Relaxed structures: In0.25Ga0.75As/In0.375Ga0.625As on GaAs(001)

Each layer is strained to the substrate's lattice, and an alloy is one quasirandom cell.

A superlattice of the two layers (As48Ga32In16), relaxed in r2SCAN:
96
Lattice="7.9917 0 0 0 7.9917 0 0 0 35.5122" pbc="T T T"
Ga 4.037 4.035 0.729
Ga 7.944 4.047 0.677
Ga 4.05 7.941 0.7
In 7.947 7.94 0.673
As 1.98 4.035 2.021
As 2.091 7.961 2.095
As 6.002 4.02 2.21
As 5.914 7.977 2.284
In 2.004 2.021 3.641
Ga 5.981 2.016 3.673
In 2.006 5.976 3.71
Ga 5.983 5.983 3.68
As 4.077 2.009 5.199
As 7.905 1.999 5.185
As 4.107 5.983 5.204
As 7.88 5.995 5.19
Ga 4.043 4.004 6.597
Ga 7.937 4.005 6.6
Ga 4.045 7.984 6.598
Ga 7.94 7.984 6.598
As 2.006 4.078 7.929
As 1.996 7.906 7.945
As 5.993 0.006 8.077
As 5.977 3.992 8.062
In 2.017 2.005 9.475
Ga 5.979 2.009 9.475
Ga 2.015 5.981 9.452
Ga 5.982 5.984 9.467
As 7.982 5.911 10.847
As 7.884 2.082 10.936
As 4.013 6.003 10.92
As 4.107 1.984 11.006
Ga 4.043 4.009 12.356
Ga 7.928 4.014 12.381
Ga 4.06 7.975 12.404
In 7.932 7.971 12.415
As 2.003 3.982 13.666
As 2.1 0.015 13.801
As 5.963 4.009 13.886
As 5.897 7.986 14.022
In 2.031 5.95 15.326
In 2.032 2.044 15.38
Ga 5.947 2.04 15.39
Ga 5.947 5.957 15.372
As 7.903 5.919 16.79
As 7.894 2.089 16.855
As 4.073 5.969 16.907
As 4.083 2.011 16.975
Ga 7.95 4.039 18.309
Ga 4.037 7.949 18.333
Ga 4.029 4.025 18.358
In 7.961 7.968 18.361
As 1.985 4.08 19.699
As 6 4.082 19.78
As 2.115 7.898 19.816
As 5.882 7.897 19.894
In 2.039 2.031 21.292
In 5.954 2.03 21.348
Ga 2.034 5.949 21.276
Ga 5.959 5.95 21.333
As 0.014 5.985 22.667
As 3.983 5.883 22.791
As 0.017 1.983 22.866
As 3.979 2.102 22.989
In 0.006 4.038 24.395
Ga 3.99 4.041 24.408
In 0.007 7.927 24.401
In 3.989 7.941 24.401
As 2.099 4.018 25.93
As 5.894 4.018 25.922
As 1.998 7.984 26.045
As 5.994 7.983 26.036
Ga 2.032 2.038 27.382
Ga 5.96 2.037 27.382
Ga 2.032 5.967 27.382
Ga 5.96 5.967 27.383
As 0.004 5.895 28.715
As 0.004 2.113 28.755
As 3.992 5.999 28.822
As 3.993 1.991 28.864
Ga 3.99 4.024 30.237
In 0.012 7.975 30.245
Ga 0.009 4.034 30.256
Ga 3.99 7.958 30.279
As 5.978 4.082 31.632
As 2.018 4.077 31.669
As 2.089 7.904 31.792
As 5.909 7.901 31.754
In 5.955 2.036 33.206
Ga 2.042 5.949 33.241
Ga 5.96 5.95 33.193
In 2.048 2.035 33.269
As 7.971 5.898 34.584
As 4.031 5.966 34.718
As 7.968 2.097 34.784
As 4.034 2.006 34.917
